Relaxed structures: Sb(0001) on GeO2(0001) (quartz structure)

The metal film is strained to fit the substrate, and the learned potential PET-MAD placed it. DFT then relaxed the substrate's upper half and the film's two nearest planes, with the rest of the film rigid.

The substrate's slab alone (63 Ge and 126 O atoms), relaxed in r2SCAN+rVV10:
189
Lattice="2.4619 -12.7923 0 12.3094 -4.2641 0 0 0 37.9208" pbc="T T F"
O 12.736 -16.267 5.5
O 5.35 -12.003 5.5
O 10.274 -12.003 5.5
O 2.889 -7.739 5.5
O 7.812 -7.739 5.5
O 12.736 -7.739 5.5
O 5.35 -3.475 5.5
O 10.344 -14.812 5.597
O 2.959 -10.548 5.597
O 7.883 -10.548 5.597
O 12.806 -10.548 5.597
O 5.421 -6.284 5.597
O 10.344 -6.284 5.597
O 2.959 -2.02 5.597
O 7.855 -13.357 5.665
O 12.779 -13.357 5.665
O 5.393 -9.093 5.665
O 10.317 -9.093 5.665
O 2.931 -4.829 5.665
O 7.855 -4.829 5.665
O 0.469 -0.565 5.665
Ge 6.2 -13.364 6.151
Ge 11.124 -13.364 6.151
Ge 3.769 -11.94 6.218
Ge 8.692 -11.94 6.218
Ge 13.616 -11.94 6.218
Ge 3.739 -9.1 6.151
Ge 8.662 -9.1 6.151
Ge 6.231 -7.676 6.218
Ge 11.154 -7.676 6.218
Ge 1.277 -4.836 6.151
Ge 6.2 -4.836 6.151
Ge 11.124 -4.836 6.151
Ge 3.769 -3.411 6.218
Ge 8.692 -3.411 6.218
O 6.183 -13.335 7.902
O 11.107 -13.335 7.902
O 3.721 -9.071 7.902
O 8.645 -9.071 7.902
O 1.259 -4.806 7.902
O 6.183 -4.806 7.902
O 11.107 -4.806 7.902
O 3.828 -11.855 7.98
O 8.752 -11.855 7.98
O 13.676 -11.855 7.98
O 6.29 -7.591 7.98
O 11.214 -7.591 7.98
O 3.828 -3.327 7.98
O 8.752 -3.327 7.98
Ge 4.819 -12.954 8.916
Ge 9.743 -12.954 8.916
Ge 2.357 -8.69 8.916
Ge 7.281 -8.69 8.916
Ge 12.205 -8.69 8.916
Ge 4.819 -4.426 8.916
Ge 9.743 -4.426 8.916
O 8.697 -14.286 9.336
O 13.621 -14.286 9.336
O 6.236 -10.022 9.336
O 11.159 -10.022 9.336
O 3.774 -5.758 9.336
O 8.697 -5.758 9.336
O 1.312 -1.494 9.336
O 5.512 -12.447 10.434
O 10.436 -12.447 10.434
O 3.05 -8.183 10.434
O 7.974 -8.183 10.434
O 12.898 -8.183 10.434
O 5.512 -3.919 10.434
O 10.436 -3.919 10.434
Ge 13.665 -15.199 10.822
Ge 6.279 -10.935 10.822
Ge 11.203 -10.935 10.822
Ge 3.818 -6.671 10.822
Ge 8.741 -6.671 10.822
Ge 1.356 -2.407 10.822
Ge 6.279 -2.407 10.822
O 10.402 -15.415 11.302
O 3.016 -11.151 11.302
O 7.94 -11.151 11.302
O 12.864 -11.151 11.302
O 5.478 -6.887 11.302
O 10.402 -6.887 11.302
O 3.016 -2.623 11.302
O 7.94 -14.464 12.193
O 12.864 -14.464 12.193
O 5.478 -10.2 12.193
O 10.402 -10.2 12.193
O 3.016 -5.936 12.193
O 7.94 -5.936 12.193
O 0.554 -1.672 12.193
Ge 11.209 -14.698 12.684
Ge 3.823 -10.434 12.684
Ge 8.747 -10.434 12.684
Ge 1.361 -6.17 12.684
Ge 6.285 -6.17 12.684
Ge 11.209 -6.17 12.684
Ge 3.823 -1.906 12.684
O 5.733 -13.135 13.228
O 10.657 -13.135 13.228
O 3.271 -8.871 13.228
O 8.195 -8.871 13.228
O 13.119 -8.871 13.228
O 5.733 -4.607 13.228
O 10.657 -4.607 13.228
O 3.615 -11.505 14.056
O 8.539 -11.505 14.056
O 13.463 -11.505 14.056
O 6.077 -7.241 14.056
O 11.001 -7.241 14.056
O 3.615 -2.977 14.056
O 8.539 -2.977 14.056
Ge 4.642 -12.815 14.562
Ge 9.566 -12.815 14.562
Ge 2.18 -8.551 14.562
Ge 7.104 -8.551 14.562
Ge 12.028 -8.551 14.562
Ge 4.642 -4.287 14.562
Ge 9.566 -4.287 14.562
O 8.647 -14.245 14.946
O 13.571 -14.245 14.946
O 6.185 -9.981 14.946
O 11.109 -9.981 14.946
O 3.723 -5.717 14.946
O 8.647 -5.717 14.946
O 1.261 -1.453 14.946
O 5.425 -12.386 16.061
O 10.348 -12.386 16.06
O 2.963 -8.122 16.06
O 7.886 -8.122 16.061
O 12.81 -8.122 16.06
O 5.425 -3.858 16.061
O 10.348 -3.858 16.061
Ge 13.459 -15.083 16.47
Ge 6.073 -10.818 16.47
Ge 10.997 -10.818 16.47
Ge 3.612 -6.554 16.47
Ge 8.535 -6.554 16.47
Ge 1.15 -2.29 16.47
Ge 6.073 -2.29 16.47
O 2.593 -11.132 17.41
O 7.516 -11.132 17.41
O 12.44 -11.132 17.41
O 5.055 -6.868 17.41
O 9.978 -6.868 17.41
O 2.593 -2.604 17.41
O 7.516 -2.604 17.41
O 7.525 -14.09 17.482
O 12.448 -14.09 17.482
O 5.062 -9.825 17.482
O 9.986 -9.825 17.482
O 2.601 -5.561 17.482
O 7.524 -5.561 17.482
O 12.448 -5.561 17.482
Ge 7.484 -14.101 19.231
Ge 12.407 -14.101 19.231
Ge 2.547 -11.231 19.169
Ge 7.47 -11.231 19.169
Ge 12.394 -11.231 19.169
Ge 5.022 -9.837 19.231
Ge 9.945 -9.837 19.231
Ge 5.008 -6.967 19.169
Ge 9.932 -6.967 19.169
Ge 2.56 -5.573 19.231
Ge 7.484 -5.573 19.231
Ge 12.407 -5.573 19.231
Ge 2.547 -2.703 19.169
Ge 7.47 -2.703 19.169
O 6.662 -12.666 19.721
O 11.586 -12.666 19.721
O 4.2 -8.402 19.721
O 9.124 -8.402 19.721
O 1.738 -4.138 19.721
O 6.662 -4.138 19.721
O 11.586 -4.138 19.721
O 11.544 -15.5 19.785
O 4.158 -11.236 19.785
O 9.082 -11.236 19.785
O 1.696 -6.972 19.785
O 6.62 -6.972 19.785
O 11.544 -6.972 19.785
O 4.158 -2.708 19.785
O 9.084 -14.16 19.889
O 14.008 -14.16 19.889
O 6.622 -9.896 19.889
O 11.546 -9.896 19.889
O 4.16 -5.632 19.889
O 9.084 -5.632 19.889
O 1.698 -1.368 19.889

The strained film alone (54 Sb atoms), relaxed in r2SCAN+rVV10:
54
Lattice="2.4619 -12.7923 0 12.3094 -4.2641 0 0 0 37.9208" pbc="T T F"
Sb 12.04 -13.319 22.028
Sb 7.936 -11.897 22.028
Sb 3.833 -10.476 22.028
Sb 11.219 -9.055 22.028
Sb 7.116 -7.633 22.028
Sb 3.013 -6.212 22.028
Sb 10.398 -4.791 22.028
Sb 6.295 -3.369 22.028
Sb 2.192 -1.948 22.028
Sb 11.217 -15.685 23.54
Sb 7.114 -14.263 23.54
Sb 3.011 -12.842 23.54
Sb 10.396 -11.421 23.54
Sb 6.293 -9.999 23.54
Sb 2.19 -8.578 23.54
Sb 9.576 -7.157 23.54
Sb 5.472 -5.735 23.54
Sb 1.369 -4.314 23.54
Sb 13.669 -15.206 25.837
Sb 9.566 -13.784 25.837
Sb 5.463 -12.363 25.837
Sb 12.848 -10.941 25.837
Sb 8.745 -9.52 25.837
Sb 4.642 -8.099 25.837
Sb 12.028 -6.677 25.837
Sb 7.925 -5.256 25.837
Sb 3.822 -3.835 25.837
Sb 12.028 -13.31 27.347
Sb 7.925 -11.889 27.347
Sb 3.822 -10.468 27.347
Sb 11.207 -9.046 27.347
Sb 7.104 -7.625 27.347
Sb 3.001 -6.203 27.347
Sb 10.387 -4.782 27.347
Sb 6.284 -3.361 27.347
Sb 2.18 -1.939 27.347
Sb 11.207 -15.679 29.618
Sb 7.104 -14.258 29.618
Sb 3.001 -12.837 29.618
Sb 10.387 -11.415 29.618
Sb 6.284 -9.994 29.618
Sb 2.18 -8.572 29.618
Sb 9.566 -7.151 29.618
Sb 5.463 -5.73 29.618
Sb 1.36 -4.308 29.618
Sb 13.669 -15.206 31.128
Sb 9.566 -13.784 31.128
Sb 5.463 -12.363 31.128
Sb 12.848 -10.941 31.128
Sb 8.745 -9.52 31.128
Sb 4.642 -8.099 31.128
Sb 12.028 -6.677 31.128
Sb 7.925 -5.256 31.128
Sb 3.822 -3.835 31.128
